Relaxed structures from a DFT study of these cases:
- (cyclopentadienyl)tris(dimethylamido)hafnium adsorbed on a full inhibitor layer of hexanethiol (bound by HexSH + OH* → C6H13S* + H2O; 4.2 per nm²) on amorphous HfO2 with 6.7 OH per nm²
- the reaction [C6H13S]* + HfCp(NMe2)3 → NMe2* + [C6H13S]Hf(C5H5)(NMe2)2 (HfCp(NMe2)3 = (cyclopentadienyl)tris(dimethylamido)hafnium) at a full inhibitor layer of hexanethiol (bound by HexSH + OH* → C6H13S* + H2O; 4.2 per nm²) on amorphous HfO2 with 6.7 OH per nm²
- the reaction O-H* + HfCp(NMe2)3 → O-Hf(C5H5)(NMe2)2* + HNMe2 (HfCp(NMe2)3 = (cyclopentadienyl)tris(dimethylamido)hafnium) at a full inhibitor layer of hexanethiol (bound by HexSH + OH* → C6H13S* + H2O; 4.2 per nm²) on amorphous HfO2 with 6.7 OH per nm²
- (cyclopentadienyl)tris(dimethylamido)hafnium adsorbed on a full inhibitor layer of hexanethiol (bound by HexSH + OH* → C6H13S* + H2O; 4.2 per nm²), less one molecule per cell, on amorphous HfO2 with 6.7 OH per nm²
- the reaction [C6H13S]* + HfCp(NMe2)3 → NMe2* + [C6H13S]Hf(C5H5)(NMe2)2 (HfCp(NMe2)3 = (cyclopentadienyl)tris(dimethylamido)hafnium) at a full inhibitor layer of hexanethiol (bound by HexSH + OH* → C6H13S* + H2O; 4.2 per nm²), less one molecule per cell, on amorphous HfO2 with 6.7 OH per nm²
- the reaction O-H* + HfCp(NMe2)3 → O-Hf(C5H5)(NMe2)2* + HNMe2 (HfCp(NMe2)3 = (cyclopentadienyl)tris(dimethylamido)hafnium) at a full inhibitor layer of hexanethiol (bound by HexSH + OH* → C6H13S* + H2O; 4.2 per nm²), less one molecule per cell, on amorphous HfO2 with 6.7 OH per nm²

They can include metastable forms and reference structures, such as a clean host or a free molecule. Learned potentials proposed many of the starting structures, and made any amorphous part.

A slab (C26H67Hf28NO58S4), relaxed in r2SCAN+rVV10 with the first 49 atoms held:
184
Lattice="11.0452 0 0 -0.3012 10.8186 0 0 0 37.5" pbc="T T F"
H 3.936 6.808 6
O 4.147 7.473 6.655
H 0.503 1.544 7.021
H 2.618 3.776 7.005
O 1.034 0.885 7.479
O 1.971 3.436 7.627
H 6.892 8.544 7.691
O 1.544 9.102 7.87
O 9.528 8.735 8.066
Hf 3.057 7.979 8.209
H 4.377 10.627 8.22
O 2.018 6.307 8.3
O 4.565 9.685 8.312
O 6.901 8.257 8.61
Hf -0.088 9.996 8.559
O 10.165 4.413 8.75
Hf 2.333 1.742 8.914
O 4.261 1.958 8.916
Hf 1.026 4.792 8.981
H 6.879 6.044 8.958
O 9.872 0.572 9.287
O 6.962 5.309 9.578
O 7.571 2.533 9.751
Hf 8.725 8.243 9.782
O 1.72 0.124 9.932
Hf 5.617 9.168 10.042
O 1.548 3.061 10.13
Hf 8.717 4.309 10.109
O 3.958 7.954 10.117
Hf 5.618 2.347 10.356
O 9.403 6.454 10.39
O 10.53 9.066 10.431
O 5.564 0.263 10.567
Hf 8.797 1.012 10.78
O 7.66 9.826 10.836
O 0.983 5.385 10.872
O 5.046 4.194 10.951
O 6.887 7.56 10.973
O 9.74 2.813 11.216
Hf 6.206 5.764 11.69
O 1.466 8.172 11.661
Hf 0.733 10.249 11.7
Hf -0.152 6.857 11.828
Hf 0.517 3.438 11.92
O 7.726 4.499 11.956
O 4.279 2.079 12.061
O 6.846 1.814 12.203
Hf 3.387 7.977 12.179
O 5.192 9.052 12.168
O 9.98 0.201 12.259
O 1.018 1.508 12.363
O 4.183 6.151 12.373
O 10.275 5.042 12.605
O 2.804 10.189 12.596
Hf 5.137 0.311 12.691
Hf 7.375 8.691 12.743
Hf 4.038 3.96 12.792
O 9.399 8.119 12.803
O 2.05 4.145 13.181
O 6.8 6.857 13.406
O 6.682 10.437 13.505
Hf 7.402 3.173 13.572
O 5.786 4.365 13.597
O 0.436 9.92 13.726
O 0.383 6.849 13.927
Hf 10.787 1.085 14.001
O -0.028 3.166 14.216
O 8.854 1.799 14.309
O 2.983 8.073 14.264
O 3.806 2.802 14.554
Hf 10.252 5.138 14.594
O 4.421 0.11 14.664
O 8.26 4.722 14.841
Hf 10.124 8.603 14.757
Hf 2.213 10.076 14.776
O 6.45 1.844 14.911
O 7.867 8.686 14.926
H 4.841 6.751 15.024
Hf 7.881 0.226 15.134
O 1.563 1.24 15.095
Hf 1.921 3.385 15.099
Hf 7.466 6.614 15.297
O 9.575 10.526 15.343
O 3.232 5.247 15.431
Hf 1.875 6.812 15.418
O 9.501 6.826 15.62
O 5.416 6.581 15.787
O 0.89 8.627 15.847
Hf 4.701 1.705 15.941
O 0.762 5.006 15.871
H 6.615 3.49 16.659
O 5.671 3.402 16.823
O 3.152 3.146 16.961
Hf 4.485 5.092 17.093
H 6.807 8.821 17.323
S 2.95 10.726 17.288
S 6.722 0.374 17.384
H 5.086 9.203 17.439
H 8.575 4.139 17.577
S 3.113 7.257 17.608
H 1.377 1.396 17.719
H 2.815 2.852 17.814
S 7.072 6.036 17.79
C 6.072 9.448 17.83
H 0.63 10.525 17.759
C 1.691 0.418 18.096
H 9.377 5.622 18.082
C 8.504 4.991 18.265
H 1.303 8.318 18.675
H 4.247 2.55 19.137
N 4.279 4.675 19.139
C 2.103 7.682 19.061
H 8.127 8.426 19.235
C 6.146 9.21 19.323
H 7.951 2.451 19.367
H 6.563 3.515 19.435
H 5.668 8.244 19.512
C 1.815 0.406 19.61
H 0.583 6.229 19.57
C 3.936 3.408 19.747
C 8.456 4.506 19.703
H 2.766 8.317 19.654
H 8.066 10.114 19.726
H 2.225 5.674 19.835
H 4.7 6.637 19.768
H 2.632 1.063 19.924
C 7.533 3.313 19.903
C 1.57 6.542 19.929
C 7.57 9.144 19.852
H 5.559 9.966 19.856
H 1.8 10.222 19.935
H 10.743 0.191 19.956
H 2.852 3.311 19.957
H 9.472 4.223 20.002
H 0.269 1.847 20.081
C 4.674 5.623 20.165
C 0.53 0.807 20.323
H 8.163 5.337 20.356
H 5.678 5.404 20.56
H 4.439 3.281 20.713
H 5.776 1.512 21.012
H 3.981 5.622 21.018
H 7.375 0.824 21.12
H 9.436 7.561 21.124
C 7.638 8.701 21.305
C 7.341 2.948 21.369
C 1.506 7.01 21.386
H 7.006 7.812 21.439
H 0.111 4.369 21.539
H 0.72 7.767 21.49
C 6.716 1.574 21.57
H 2.448 7.523 21.613
H 9.705 9.23 21.565
C 0.655 0.646 21.833
C 9.052 8.372 21.755
H 8.311 2.973 21.881
H 6.724 3.712 21.861
H 10.239 5.779 22.023
H 7.214 9.475 21.956
H 0.618 10.423 22.06
H 9.589 0.463 22.212
H 1.497 1.253 22.193
C 0.012 5.122 22.33
H 10.222 2.082 22.4
H 2.159 5.238 22.428
C 1.304 5.926 22.44
C 10.445 1.03 22.599
C 6.475 1.244 23.036
H 6.016 0.261 23.161
C 9.13 7.978 23.223
H 1.328 6.411 23.424
H 8.531 7.085 23.42
H 5.814 1.98 23.5
H 10.155 7.766 23.537
H 7.415 1.247 23.595
H 9.763 3.894 23.588
C 10.699 4.452 23.649
H 8.745 8.78 23.858
H 0.437 3.757 23.965
C 10.582 0.8 24.097
H 10.45 10.562 24.313
H 10.587 5.201 24.437
H 0.384 1.358 24.502
H 9.689 1.114 24.641

A molecule (C15H30HfN2S), relaxed in r2SCAN+rVV10:
49
C15H30HfN2S
C -2.03 2.029 -2.866
C -3.022 0.874 -2.932
C -2.536 -0.295 -3.791
C -1.211 -0.91 -3.344
C -1.257 -1.538 -1.957
C 0.092 -2.066 -1.49
S 1.311 -0.717 -1.198
H -2.436 2.867 -2.296
H -1.789 2.393 -3.868
H -1.094 1.728 -2.392
H -3.972 1.233 -3.339
H -3.246 0.523 -1.919
H -3.309 -1.073 -3.806
H -2.431 0.052 -4.825
H -0.421 -0.154 -3.364
H -0.913 -1.679 -4.065
H -1.975 -2.369 -1.96
H -1.615 -0.815 -1.218
H -0.029 -2.649 -0.576
H 0.528 -2.726 -2.245
Hf 1.205 -0.276 1.227
C 1.703 -2.727 1.622
C 2.815 -1.98 2.084
C 2.404 -1.227 3.207
C 1.032 -1.492 3.426
C 0.604 -2.431 2.454
H 1.705 -3.393 0.774
H 3.801 -1.985 1.645
H 3.019 -0.548 3.777
H 0.424 -1.055 4.203
H -0.395 -2.829 2.35
C 3.742 1.281 0.974
N 2.338 1.399 1.319
C 2.027 2.71 1.841
H 3.965 0.29 0.567
H 4.02 2.009 0.199
H 4.395 1.452 1.843
H 0.977 2.771 2.129
H 2.634 2.942 2.729
H 2.225 3.495 1.098
C -1.814 0.004 2.409
N -0.682 0.362 1.589
C -1.027 1.471 0.706
H -2.676 -0.284 1.79
H -1.577 -0.832 3.065
H -2.137 0.848 3.035
H -0.188 1.741 0.058
H -1.311 2.364 1.281
H -1.87 1.213 0.05

A slab (C35H85Hf29N3O59S4), relaxed in r2SCAN+rVV10 with the first 49 atoms held:
215
Lattice="11.0452 0 0 -0.3012 10.8186 0 0 0 35" pbc="T T F"
H 3.936 6.808 6
O 4.147 7.473 6.655
H 0.503 1.544 7.021
H 2.618 3.776 7.005
O 1.034 0.885 7.479
O 1.971 3.436 7.627
H 6.892 8.544 7.691
O 1.544 9.102 7.87
O 9.528 8.735 8.066
Hf 3.057 7.979 8.209
H 4.377 10.627 8.22
O 2.018 6.307 8.3
O 4.565 9.685 8.312
O 6.901 8.257 8.61
Hf -0.088 9.996 8.559
O 10.165 4.413 8.75
Hf 2.333 1.742 8.914
O 4.261 1.958 8.916
Hf 1.026 4.792 8.981
H 6.879 6.044 8.958
O 9.872 0.572 9.287
O 6.962 5.309 9.578
O 7.571 2.533 9.751
Hf 8.725 8.243 9.782
O 1.72 0.124 9.932
Hf 5.617 9.168 10.042
O 1.548 3.061 10.13
Hf 8.717 4.309 10.109
O 3.958 7.954 10.117
Hf 5.618 2.347 10.356
O 9.403 6.454 10.389
O 10.53 9.066 10.431
O 5.564 0.263 10.567
Hf 8.797 1.012 10.78
O 7.66 9.826 10.836
O 0.983 5.385 10.872
O 5.046 4.194 10.951
O 6.887 7.56 10.973
O 9.74 2.813 11.216
Hf 6.206 5.764 11.69
O 1.466 8.172 11.661
Hf 0.733 10.249 11.7
Hf -0.152 6.857 11.828
Hf 0.517 3.438 11.92
O 7.726 4.499 11.956
O 4.279 2.079 12.061
O 6.846 1.814 12.203
Hf 3.387 7.977 12.179
O 5.192 9.052 12.168
O 9.963 0.189 12.263
O 1.002 1.498 12.356
O 4.177 6.15 12.357
O 10.279 5.031 12.603
O 2.8 10.185 12.587
Hf 5.133 0.317 12.68
Hf 7.376 8.714 12.74
Hf 4.021 3.962 12.802
O 9.394 8.116 12.8
O 2.037 4.137 13.185
O 6.816 6.87 13.405
O 6.661 10.449 13.547
Hf 7.377 3.184 13.596
O 5.772 4.391 13.614
O 0.421 9.894 13.71
O 0.399 6.844 13.903
Hf 10.77 1.071 13.991
O 8.833 1.796 14.295
O -0.032 3.14 14.254
O 3.041 8.068 14.267
O 3.782 2.768 14.529
O 4.423 0.151 14.639
Hf 10.282 5.125 14.584
Hf 10.132 8.612 14.745
Hf 2.225 10.081 14.736
O 8.28 4.745 14.801
O 7.894 8.703 14.923
O 1.569 1.163 15.049
O 6.455 1.929 15.043
Hf 1.926 3.311 15.141
Hf 7.87 0.259 15.166
H 4.907 7.551 15.233
Hf 7.51 6.658 15.274
O 3.307 5.218 15.428
Hf 1.887 6.821 15.406
O 9.57 10.536 15.353
O 9.522 6.829 15.598
O 0.823 5.021 15.843
O 0.911 8.591 15.825
O 5.494 7.1 15.868
Hf 4.614 1.703 15.993
H 6.281 3.571 16.716
O 5.321 3.596 16.803
O 2.852 2.684 16.939
Hf 4.534 5.539 16.922
H 8.085 3.814 16.966
O 3.003 7.058 17.167
S 3.072 10.43 17.206
H 1.082 0.303 17.37
S 6.734 0.517 17.439
H 3.063 7.92 17.608
H 2.956 3.26 17.728
S 7.11 5.877 17.744
H 5.554 9.115 17.673
H 10.015 5.09 17.943
C 8.008 4.281 17.953
C 1.832 0.013 18.109
H 0.959 8.773 18.325
C 6.192 9.737 18.303
H 7.169 9.254 18.378
H 9.86 3.422 18.481
C 9.398 4.417 18.549
H 7.39 3.649 18.594
H 2.039 0.887 18.728
H 9.988 10.06 18.774
C 1.045 9.666 18.95
S 3.614 4.932 19.178
H 5.243 3.136 19.285
H 4.525 8.034 19.608
C 10.735 9.976 19.575
H 4.659 10.521 19.578
H 1.782 9.441 19.732
C 5.567 9.916 19.676
C 4.919 3.915 19.981
C 9.399 4.864 20.003
H 0.022 0.139 20.063
H 0.491 5.156 20.142
H 9.114 5.92 20.062
H 10.277 7.942 20.108
H 5.769 4.576 20.169
H 3.615 1.538 20.346
H 6.118 7.935 20.322
C 5.217 8.562 20.278
H 8.188 9.272 20.339
H 6.252 10.465 20.331
H 8.622 4.311 20.547
H -0.059 3.569 20.637
C 10.285 8.931 20.585
C 10.739 4.639 20.69
H 2.423 2.759 20.771
C 3.335 2.261 21.124
C 8.909 9.238 21.161
C 4.446 3.288 21.281
H -0.024 8.87 21.398
H 3.566 6.758 21.552
H 3.678 9.242 21.629
H 8.916 10.241 21.603
H 1.729 10.669 21.567
H 5.314 2.799 21.743
C 4.595 8.637 21.665
H 7.843 2.633 21.828
H 8.421 7.217 21.765
H 4.125 4.072 21.977
H 0.97 1.148 22.064
C 10.745 5.084 22.147
H 10.601 6.169 22.193
H 5.194 6.649 22.173
C 4.28 7.253 22.218
C 8.451 8.222 22.194
H 5.279 9.161 22.346
C 1.863 0.585 22.362
C 3.056 1.525 22.427
H 1.856 5.131 22.365
C 8.053 1.883 22.578
H 7.454 8.451 22.572
H 3.945 0.951 22.718
H 9.886 4.641 22.666
H 7.611 5.447 22.707
H 6.109 0.814 22.783
H 1.118 3.62 22.885
C 0.985 4.706 22.87
C 7.143 0.923 23.077
H 10.188 2.28 23.084
H 9.131 8.194 23.051
C 9.294 1.692 23.238
H 2.902 2.257 23.231
H 6.308 4.335 23.166
C 7.013 5.077 23.554
C 3.744 7.273 23.642
H 0.469 9.993 23.606
H 2.782 7.788 23.693
C 1.307 10.688 23.68
H 0.988 5.058 23.904
H 6.414 5.924 23.922
C 7.817 0.143 24.045
H 3.599 6.262 24.03
H 2.19 10.124 23.992
C 9.145 0.616 24.142
H 4.433 7.792 24.316
H 1.38 0.586 24.475
H 9.334 6.011 24.53
N 7.827 4.523 24.614
H 7.098 10.141 24.609
H 9.904 0.234 24.807
Hf 7.676 2.534 25.005
H 4.051 1.152 25.198
C 8.644 5.537 25.243
H 4.014 3.571 25.279
H 5.55 0.275 25.549
N 5.73 2.374 25.615
H 10.603 2.606 25.732
H 8.021 6.34 25.668
C 4.966 1.158 25.809
H 5.464 4.454 25.804
C 4.904 3.528 25.928
H 9.231 5.102 26.053
N 8.754 2.418 26.726
C 10.201 2.428 26.734
H 4.651 1.05 26.858
H 4.54 3.486 26.966
H 10.621 1.477 27.102
H 10.591 3.225 27.385
H 7.136 2.229 28.044
C 8.226 2.232 28.062
H 8.566 1.283 28.505
H 8.555 3.037 28.736

A slab (C35H85Hf29N3O59S4), relaxed in r2SCAN+rVV10 with the first 49 atoms held:
215
Lattice="11.0452 0 0 -0.3012 10.8186 0 0 0 35" pbc="T T F"
H 3.936 6.808 6
O 4.147 7.473 6.655
H 0.503 1.544 7.021
H 2.618 3.776 7.005
O 1.034 0.885 7.479
O 1.971 3.436 7.627
H 6.892 8.544 7.691
O 1.544 9.102 7.87
O 9.528 8.735 8.066
Hf 3.057 7.979 8.209
H 4.377 10.627 8.22
O 2.018 6.307 8.3
O 4.565 9.685 8.312
O 6.901 8.257 8.61
Hf -0.088 9.996 8.559
O 10.165 4.413 8.75
Hf 2.333 1.742 8.914
O 4.261 1.958 8.916
Hf 1.026 4.792 8.981
H 6.879 6.044 8.958
O 9.872 0.572 9.287
O 6.962 5.309 9.578
O 7.571 2.533 9.751
Hf 8.725 8.243 9.782
O 1.72 0.124 9.932
Hf 5.617 9.168 10.042
O 1.548 3.061 10.13
Hf 8.717 4.309 10.109
O 3.958 7.954 10.117
Hf 5.618 2.347 10.356
O 9.403 6.454 10.389
O 10.53 9.066 10.431
O 5.564 0.263 10.567
Hf 8.797 1.012 10.78
O 7.66 9.826 10.836
O 0.983 5.385 10.872
O 5.046 4.194 10.951
O 6.887 7.56 10.973
O 9.74 2.813 11.216
Hf 6.206 5.764 11.69
O 1.466 8.172 11.661
Hf 0.733 10.249 11.7
Hf -0.152 6.857 11.828
Hf 0.517 3.438 11.92
O 7.726 4.499 11.956
O 4.279 2.079 12.061
O 6.846 1.814 12.203
Hf 3.387 7.977 12.179
O 5.192 9.052 12.168
O 9.961 0.188 12.264
O 1.001 1.498 12.355
O 4.177 6.151 12.356
O 10.277 5.032 12.603
O 2.8 10.186 12.589
Hf 5.124 0.314 12.684
Hf 7.374 8.716 12.739
Hf 4.027 3.963 12.803
O 9.394 8.117 12.8
O 2.041 4.135 13.177
O 6.813 6.871 13.401
O 6.658 10.448 13.545
Hf 7.38 3.179 13.595
O 5.777 4.39 13.616
O 0.423 9.896 13.714
O 0.4 6.843 13.901
Hf 10.769 1.071 13.991
O -0.031 3.142 14.247
O 8.834 1.794 14.297
O 3.044 8.073 14.272
O 3.789 2.758 14.522
Hf 10.28 5.122 14.582
O 4.417 0.136 14.652
Hf 10.129 8.612 14.743
O 8.281 4.738 14.81
Hf 2.218 10.08 14.753
O 7.891 8.702 14.922
O 1.569 1.171 15.046
O 6.456 1.913 15.037
Hf 1.934 3.32 15.126
Hf 7.868 0.253 15.166
H 4.888 7.509 15.211
Hf 7.505 6.651 15.268
O 3.315 5.225 15.393
Hf 1.888 6.82 15.403
O 9.57 10.534 15.355
O 9.519 6.829 15.591
O 0.831 5.02 15.832
O 0.909 8.585 15.827
O 5.478 7.069 15.852
Hf 4.619 1.697 15.994
H 6.324 3.573 16.692
O 5.365 3.582 16.79
O 2.899 2.749 16.916
Hf 4.53 5.501 16.911
H 8.062 3.765 17.154
O 2.985 7.006 17.186
H 1.265 0.909 17.332
S 2.994 10.483 17.258
S 6.726 0.483 17.44
H 9.979 5.285 17.526
H 5.632 9.037 17.628
S 7.079 5.907 17.725
H 2.988 7.814 17.716
H 2.98 3.255 17.755
C 8.089 4.401 18.044
C 1.818 0.363 18.094
H 0.222 9.451 18.134
H 7.259 9.229 18.296
C 6.258 9.668 18.264
C 9.533 4.742 18.365
H 10.086 3.798 18.456
H 10.107 0.523 18.616
H 2.205 1.093 18.806
C 0.597 10.218 18.818
H 7.615 3.866 18.869
H 0.481 6.507 18.955
S 3.702 4.869 19.21
H 5.465 3.204 19.256
C 10.799 0.226 19.414
C 9.714 5.568 19.626
H 9.085 6.465 19.565
H 1.137 9.706 19.62
H 4.655 10.158 19.602
H 5.091 7.681 19.674
C 5.673 9.757 19.663
H 0.177 1.159 19.811
C 0.112 5.983 19.848
C 5.089 3.934 19.978
H 0.752 5.098 19.955
H 5.881 4.661 20.175
H 9.176 9.501 20.165
H 3.974 1.469 20.266
H 6.678 7.978 20.343
C 5.655 8.377 20.31
H 6.257 10.454 20.271
H 2.087 7.859 20.377
H 9.353 5.001 20.494
C 9.735 10.369 20.542
H 8.323 0.856 20.554
H 2.705 2.585 20.763
H 10.671 7.76 20.944
C 3.654 2.134 21.081
C 0.275 6.887 21.06
C 9.085 0.501 21.258
C 4.691 3.231 21.265
C 1.712 7.331 21.26
H 10.453 9.975 21.272
H 2.371 6.473 21.399
H 2.237 10.439 21.372
H 9.647 1.391 21.567
H 4.459 6.291 21.599
H 5.606 2.793 21.69
C 5.058 8.341 21.71
H 4.036 8.735 21.686
H 1.388 0.83 21.918
H 10.817 3.608 22.014
H 4.328 3.961 21.998
H 7.937 4.708 22.001
H -0.087 6.362 21.954
H 1.819 7.997 22.117
C 2.305 0.301 22.201
H 6.071 6.525 22.227
H 7.622 9.75 22.189
C 3.426 1.319 22.347
C 5.052 6.923 22.268
H 5.623 9 22.381
H 8.515 7.036 22.467
C 8.133 10.673 22.471
H 4.356 0.803 22.623
H 7.703 0.51 22.95
C 0.26 3.469 22.968
H 1.765 5.111 22.984
C 7.952 4.517 23.086
H 3.185 1.997 23.174
H 8.246 3.472 23.237
H 8.887 10.404 23.218
H 6.913 4.614 23.438
H 0.892 9.658 23.368
C 1.304 4.273 23.486
C 8.519 6.804 23.545
C 1.756 10.32 23.471
C 4.517 6.83 23.688
H 3.491 7.2 23.743
H 2.621 9.701 23.726
H 10.244 1.711 23.842
N 8.844 5.415 23.789
C -0.043 2.477 23.928
H 7.524 7.064 23.937
H 9.25 7.455 24.028
H 4.519 5.8 24.055
H 1.865 0.169 24.314
H 1.22 6.957 24.287
H 5.118 7.43 24.378
C 1.65 3.774 24.764
C 0.817 2.666 25.039
Hf 10.307 4.683 25.003
C 1.015 7.219 25.327
H 0.685 8.268 25.338
H 2.409 4.18 25.417
H 7.287 4.238 25.727
H 0.83 2.063 25.934
N 0.006 6.355 25.901
H 1.966 7.174 25.882
N 9.198 3.878 26.509
H 7.448 2.681 26.566
C 7.759 3.737 26.573
C 10.724 6.793 27.245
H 10.351 7.829 27.24
H 7.358 4.184 27.495
H 9.693 2.168 27.676
C 9.834 3.26 27.654
H 10.91 3.46 27.663
H 9.954 6.158 27.682
H 0.561 6.774 27.903
H 9.426 3.659 28.595

A slab (C35H85Hf29N3O59S4), relaxed in r2SCAN+rVV10 with the first 49 atoms held:
215
Lattice="11.0452 0 0 -0.3012 10.8186 0 0 0 35" pbc="T T F"
H 3.936 6.808 6
O 4.147 7.473 6.655
H 0.503 1.544 7.021
H 2.618 3.776 7.005
O 1.034 0.885 7.479
O 1.971 3.436 7.627
H 6.892 8.544 7.691
O 1.544 9.102 7.87
O 9.528 8.735 8.066
Hf 3.057 7.979 8.209
H 4.377 10.627 8.22
O 2.018 6.307 8.3
O 4.565 9.685 8.312
O 6.901 8.257 8.61
Hf -0.088 9.996 8.559
O 10.165 4.413 8.75
Hf 2.333 1.742 8.914
O 4.261 1.958 8.916
Hf 1.026 4.792 8.981
H 6.879 6.044 8.958
O 9.872 0.572 9.287
O 6.962 5.309 9.578
O 7.571 2.533 9.751
Hf 8.725 8.243 9.782
O 1.72 0.124 9.932
Hf 5.617 9.168 10.042
O 1.548 3.061 10.13
Hf 8.717 4.309 10.109
O 3.958 7.954 10.117
Hf 5.618 2.347 10.356
O 9.403 6.454 10.389
O 10.53 9.066 10.431
O 5.564 0.263 10.567
Hf 8.797 1.012 10.78
O 7.66 9.826 10.836
O 0.983 5.385 10.872
O 5.046 4.194 10.951
O 6.887 7.56 10.973
O 9.74 2.813 11.216
Hf 6.206 5.764 11.69
O 1.466 8.172 11.661
Hf 0.733 10.249 11.7
Hf -0.152 6.857 11.828
Hf 0.517 3.438 11.92
O 7.726 4.499 11.956
O 4.279 2.079 12.061
O 6.846 1.814 12.203
Hf 3.387 7.977 12.179
O 5.192 9.052 12.168
O 9.963 0.188 12.263
O 1.002 1.498 12.357
O 4.178 6.15 12.358
O 10.278 5.03 12.605
O 2.801 10.185 12.589
Hf 5.133 0.317 12.681
Hf 7.377 8.717 12.737
Hf 4.022 3.962 12.803
O 9.396 8.118 12.8
O 2.037 4.132 13.185
O 6.819 6.873 13.398
O 6.661 10.449 13.546
Hf 7.382 3.184 13.594
O 5.775 4.389 13.615
O 0.423 9.896 13.712
O 0.4 6.841 13.903
Hf 10.772 1.071 13.992
O 8.836 1.794 14.291
O -0.03 3.139 14.257
O 3.043 8.065 14.267
O 3.785 2.767 14.531
O 4.425 0.154 14.641
Hf 10.28 5.123 14.587
Hf 10.132 8.614 14.745
Hf 2.227 10.084 14.74
O 8.277 4.742 14.811
O 7.895 8.705 14.92
O 6.461 1.927 15.041
O 1.57 1.163 15.056
Hf 1.929 3.312 15.143
Hf 7.872 0.259 15.166
H 4.883 7.52 15.174
Hf 7.507 6.664 15.268
O 3.3 5.215 15.415
Hf 1.884 6.819 15.404
O 9.572 10.536 15.354
O 9.522 6.829 15.598
O 5.472 7.089 15.821
O 0.913 8.592 15.822
O 0.818 5.018 15.85
Hf 4.625 1.706 15.995
H 6.316 3.592 16.618
O 5.365 3.606 16.785
O 2.875 2.695 16.941
Hf 4.535 5.538 16.905
H 8.361 4.031 17.144
O 2.998 7.042 17.17
S 3.086 10.431 17.208
H 1.113 0.352 17.43
S 6.743 0.503 17.444
H 3.065 7.902 17.613
H 5.584 9.087 17.637
H 2.977 3.249 17.745
S 7.07 5.982 17.737
C 8.046 4.472 18.094
C 1.558 10.815 18.143
H 0.961 8.76 18.208
H 7.208 9.225 18.321
C 6.224 9.7 18.274
H 10.207 2.885 18.501
H 9.959 5.4 18.457
H 7.378 3.765 18.589
H 2.09 0.822 18.821
H 10.009 10.04 18.791
C 1.062 9.598 18.902
C 9.245 4.753 18.979
H 5.414 3.221 19.221
S 3.684 4.912 19.187
C 9.911 3.446 19.396
H 4.634 7.915 19.589
C 10.762 9.854 19.568
H 4.691 10.403 19.595
H 0.895 4.099 19.735
H 1.805 9.304 19.654
C 5.621 9.829 19.663
H 9.168 2.817 19.903
C 5.054 3.952 19.949
H 8.908 5.302 19.863
H 10.273 7.777 19.851
H 5.862 4.662 20.149
C 5.331 8.451 20.248
H -0.238 10.77 20.171
H 3.946 1.461 20.266
C 0.081 3.629 20.299
H 6.249 7.852 20.251
H 8.214 9.075 20.325
H 6.301 10.388 20.315
C 10.317 8.697 20.449
H 0.445 2.635 20.585
H 2.681 2.605 20.68
C 3.609 2.157 21.046
C 8.968 8.946 21.107
C 4.651 3.247 21.232
H 0.031 8.52 21.223
H 10.617 5.476 21.294
H 2.074 10.526 21.418
H 3.854 6.538 21.513
H 8.475 6.874 21.512
C 10.867 4.444 21.563
H 5.561 2.804 21.658
C 4.748 8.48 21.654
H 3.801 9.036 21.651
H 9.004 9.893 21.654
H 1.274 0.956 21.941
H 8.217 2.387 21.887
H 4.291 3.979 21.964
H 1.906 4.855 21.977
C 8.55 7.826 22.045
H 9.99 4.048 22.092
C 2.18 0.413 22.233
H 5.469 6.534 22.182
C 4.516 7.076 22.199
C 3.34 1.391 22.334
H 5.424 9.032 22.322
C 1.028 4.457 22.493
H 7.582 8.023 22.508
H 4.242 0.843 22.634
C 8.375 1.599 22.607
H 7.503 5.012 22.649
H 6.356 0.681 22.786
H 1.278 3.447 22.831
H 9.28 7.696 22.848
C 7.394 0.697 23.082
H 10.529 1.828 23.135
H 3.146 2.105 23.145
C 9.596 1.299 23.265
H 0.85 5.068 23.38
H 0.812 9.756 23.422
H 6.267 4.047 23.482
C 1.631 10.471 23.526
C 7.079 4.764 23.637
C 3.935 7.052 23.605
H 2.949 7.524 23.63
H 2.525 9.921 23.832
H 9.602 5.587 24.003
H 6.628 5.686 24.034
H 3.819 6.029 23.972
C 7.705 10.66 24.029
C 9.363 0.212 24.14
H 1.678 0.337 24.34
H 4.576 7.586 24.312
N 8.069 4.233 24.55
H 7.226 9.862 24.575
H 9.788 10.576 24.796
C 9.061 5.228 24.89
Hf 8.027 2.243 24.983
H 5.599 0.076 25.166
H 4.227 1.187 25.257
H 8.593 6.11 25.354
H 0.107 1.702 25.641
H 9.788 4.815 25.591
C 5.195 0.928 25.711
N 6.103 2.058 25.689
H 4.515 3.45 25.83
C 5.462 3.195 26.332
H 6.104 4.077 26.304
N 9.341 2.272 26.542
C 10.751 1.968 26.619
H 4.986 0.599 26.74
H 0.279 2.834 26.984
H 10.957 1.136 27.311
H 5.217 2.981 27.384
C 8.847 2.717 27.833
H 7.782 2.954 27.786
H 9.377 3.619 28.174
H 8.979 1.947 28.607
